Relaxed structures: Fm-3m PbF2(111) on P63mc BeO(11-20)

4 cells of PbF2(111) on 3 of BeO(11-20), with [10-1] along [0001]; the film is strained by +4.8% and −3.2% in the plane and −0.6% along its normal. The learned potential PET-MAD placed the film on the substrate, for up to three pairs of terminations. DFT then relaxed up to 6 Å on each side of the interface, with the rest of the substrate held and the rest of the film rigid, and the same atoms of each slab alone.

The interface (72 Be, 48 F, 72 O and 24 Pb atoms), relaxed in r2SCAN+rVV10:
216
Lattice="4.3662 0 0 0 13.9708 0 0 0 48" pbc="T T F"
O 2.756 0.756 6.667
O 0.573 3.904 6.667
O 2.756 5.413 6.667
O 0.573 8.561 6.667
O 2.756 10.07 6.667
O 0.573 13.218 6.667
Be 4.259 0.61 6.848
Be 2.075 4.052 6.848
Be 4.259 5.266 6.848
Be 2.075 8.709 6.848
Be 4.259 9.923 6.848
Be 2.075 13.366 6.848
Be 2.186 1.57 7.931
Be 0.002 3.09 7.93
Be 2.186 6.227 7.931
Be 0.002 7.746 7.93
Be 2.186 10.884 7.931
Be 0.002 12.403 7.93
O 0.538 1.551 7.963
O 2.72 3.108 7.962
O 0.538 6.208 7.963
O 2.72 7.766 7.962
O 0.538 10.865 7.963
O 2.72 12.422 7.962
O 2.716 0.781 9.32
Be 4.362 0.772 9.336
O 0.533 3.877 9.32
Be 2.179 3.886 9.336
O 2.716 5.438 9.32
Be 4.362 5.429 9.336
O 0.533 8.534 9.32
Be 2.179 8.543 9.336
O 2.716 10.095 9.32
Be 4.362 10.086 9.336
O 0.533 13.191 9.32
Be 2.179 13.2 9.336
O 0.533 1.552 10.658
Be 2.183 1.552 10.658
Be 0 3.105 10.658
O 2.716 3.105 10.658
O 0.533 6.209 10.658
Be 2.183 6.209 10.658
Be 0 7.762 10.658
O 2.716 7.762 10.658
O 0.533 10.866 10.658
Be 2.183 10.866 10.658
Be 0 12.418 10.658
O 2.716 12.418 10.658
Be 0 0.776 12.002
O 2.716 0.776 12.002
O 0.533 3.881 12.002
Be 2.183 3.881 12.002
Be 0 5.433 12.002
O 2.716 5.433 12.002
O 0.533 8.538 12.002
Be 2.183 8.538 12.002
Be 0 10.09 12.002
O 2.716 10.09 12.002
O 0.533 13.195 12.002
Be 2.183 13.195 12.002
O 0.533 1.552 13.346
Be 2.183 1.552 13.346
Be 0 3.105 13.346
O 2.716 3.105 13.346
O 0.533 6.209 13.346
Be 2.183 6.209 13.346
Be 0 7.762 13.346
O 2.716 7.762 13.346
O 0.533 10.866 13.346
Be 2.183 10.866 13.346
Be 0 12.418 13.346
O 2.716 12.418 13.346
Be 0 0.776 14.691
O 2.716 0.776 14.691
O 0.533 3.881 14.691
Be 2.183 3.881 14.691
Be 0 5.433 14.691
O 2.716 5.433 14.691
O 0.533 8.538 14.691
Be 2.183 8.538 14.691
Be 0 10.09 14.691
O 2.716 10.09 14.691
O 0.533 13.195 14.691
Be 2.183 13.195 14.691
O 0.533 1.552 16.035
Be 2.183 1.552 16.035
Be 0 3.105 16.035
O 2.716 3.105 16.035
O 0.533 6.209 16.035
Be 2.183 6.209 16.035
Be 0 7.762 16.035
O 2.716 7.762 16.035
O 0.533 10.866 16.035
Be 2.183 10.866 16.035
Be 0 12.418 16.035
O 2.716 12.418 16.035
O 2.716 0.78 17.377
Be 4.363 0.788 17.377
O 0.535 3.885 17.379
Be 2.186 3.887 17.39
O 2.715 5.435 17.389
Be 4.364 5.442 17.396
O 0.532 8.532 17.378
Be 2.18 8.519 17.386
Be 0 10.075 17.367
O 2.719 10.079 17.364
O 0.535 13.203 17.366
Be 2.183 13.204 17.369
O 0.53 1.558 18.713
Be 2.181 1.562 18.724
Be 0 3.118 18.703
O 2.717 3.112 18.738
O 0.529 6.204 18.744
O 2.714 7.757 18.723
Be 4.361 7.752 18.731
O 0.534 10.867 18.698
Be 2.182 10.856 18.668
O 2.716 12.414 18.7
Be 4.364 12.415 18.668
Be 2.181 6.203 18.753
O 2.719 10.086 20.046
O 0.538 13.191 20.048
Be 0 0.767 20.089
O 2.722 0.757 20.055
O 0.535 3.893 20.097
Be 2.184 3.892 20.142
O 2.713 5.43 20.115
Be 4.356 5.46 20.149
Be 2.18 8.51 20.114
O 0.535 8.554 20.061
Be 0.001 10.059 20.07
Be 2.189 13.218 20.072
Be 4.259 2.904 21.13
Be 2.051 11.044 21.085
Be 4.238 12.241 21.107
O 0.564 10.904 21.343
O 2.746 12.374 21.348
Be 2.134 1.522 21.382
O 0.558 1.563 21.358
O 2.756 3.036 21.408
O 0.549 6.286 21.423
Be 2.161 6.285 21.422
O 2.735 7.769 21.396
Be 4.312 7.792 21.376
F 2.537 0.815 22.756
F 2.528 5.508 22.833
F 0.359 8.54 22.786
Pb 0.292 6.306 23.84
Pb 2.536 9.699 23.761
Pb 0.37 13.363 23.905
Pb 2.556 2.872 23.956
F 0.327 4.003 24.376
F 2.499 7.604 24.639
F 0.364 10.699 24.6
F 0.284 1.446 24.762
F 2.552 13.072 24.864
F 2.548 9.787 26.159
F 2.539 2.775 26.426
F 0.37 13.172 26.356
F 0.368 6.211 26.495
Pb 2.564 0.298 27.121
Pb 0.362 10.846 27.091
Pb 0.361 3.802 27.206
Pb 2.528 7.341 27.214
F 0.365 1.496 28
F 2.548 4.989 28
F 0.365 8.482 28
F 2.548 11.975 28
F 2.55 0.405 29.699
F 0.367 3.898 29.699
F 2.55 7.391 29.699
F 0.367 10.883 29.699
Pb 0.366 1.531 30.545
Pb 2.549 5.024 30.545
Pb 0.366 8.516 30.545
Pb 2.549 12.009 30.545
F 2.548 2.661 31.383
F 0.365 6.153 31.383
F 2.548 9.646 31.383
F 0.365 13.139 31.383
F 0.367 1.57 33.082
F 2.55 5.062 33.082
F 0.367 8.555 33.082
F 2.55 12.048 33.082
Pb 2.549 2.695 33.928
Pb 0.366 6.188 33.928
Pb 2.549 9.681 33.928
Pb 0.366 13.173 33.928
F 2.548 0.332 34.766
F 0.365 3.825 34.766
F 2.548 7.318 34.766
F 0.365 10.81 34.766
F 2.55 2.734 36.465
F 0.367 6.226 36.465
F 2.55 9.719 36.465
F 0.367 13.212 36.465
Pb 2.544 0.365 37.33
Pb 0.361 3.858 37.33
Pb 2.544 7.351 37.33
Pb 0.361 10.843 37.33
F 0.366 1.49 38.252
F 2.55 4.983 38.252
F 0.366 8.476 38.252
F 2.55 11.968 38.252
F 2.555 0.429 39.768
F 0.372 3.922 39.768
F 2.555 7.415 39.768
F 0.372 10.908 39.768
Pb 0.355 1.559 40.693
Pb 2.538 5.052 40.693
Pb 0.355 8.545 40.693
Pb 2.538 12.037 40.693
F 2.551 2.706 41.318
F 0.368 6.199 41.318
F 2.551 9.692 41.318
F 0.368 13.184 41.318

The strained slab of Fm-3m PbF2(111) alone (48 F and 24 Pb atoms), relaxed in r2SCAN+rVV10:
72
Lattice="4.3662 0 0 0 13.9708 0 0 0 32" pbc="T T F"
F 0.366 1.526 6.953
F 2.55 5.017 6.961
F 0.365 8.51 6.961
F 2.55 11.999 6.956
Pb 2.541 2.667 7.574
Pb 0.358 6.16 7.579
Pb 2.54 9.654 7.583
Pb 0.359 13.145 7.573
F 2.555 0.308 8.481
F 0.371 3.802 8.481
F 2.554 7.296 8.484
F 0.368 10.786 8.485
F 2.549 2.747 9.99
F 0.367 6.235 9.993
F 2.552 9.73 9.997
F 0.365 13.224 9.99
Pb 2.548 0.372 10.918
Pb 0.365 3.861 10.918
Pb 2.549 7.354 10.918
Pb 0.366 10.85 10.92
F 0.366 1.496 11.769
F 2.549 4.989 11.769
F 0.366 8.482 11.769
F 2.549 11.974 11.769
F 2.551 0.405 13.469
F 0.368 3.898 13.469
F 2.551 7.39 13.469
F 0.368 10.883 13.469
Pb 0.367 1.53 14.315
Pb 2.55 5.023 14.315
Pb 0.367 8.516 14.315
Pb 2.55 12.009 14.315
F 2.549 2.66 15.152
F 0.366 6.153 15.152
F 2.549 9.646 15.152
F 0.366 13.139 15.152
F 0.368 1.569 16.852
F 2.551 5.062 16.852
F 0.368 8.555 16.852
F 2.551 12.047 16.852
Pb 2.55 2.695 17.698
Pb 0.367 6.187 17.698
Pb 2.55 9.68 17.698
Pb 0.367 13.173 17.698
F 2.549 0.332 18.535
F 0.366 3.825 18.535
F 2.549 7.317 18.535
F 0.366 10.81 18.535
F 2.551 2.733 20.235
F 0.368 6.226 20.235
F 2.551 9.719 20.235
F 0.368 13.212 20.235
Pb 2.545 0.365 21.099
Pb 0.362 3.858 21.099
Pb 2.545 7.35 21.099
Pb 0.362 10.843 21.099
F 0.368 1.49 22.022
F 2.551 4.983 22.022
F 0.368 8.475 22.022
F 2.551 11.968 22.022
F 2.556 0.429 23.538
F 0.373 3.922 23.538
F 2.556 7.414 23.538
F 0.373 10.907 23.538
Pb 0.356 1.559 24.462
Pb 2.539 5.052 24.462
Pb 0.356 8.544 24.462
Pb 2.539 12.037 24.462
F 2.553 2.706 25.088
F 0.369 6.198 25.088
F 2.553 9.691 25.088
F 0.369 13.184 25.088
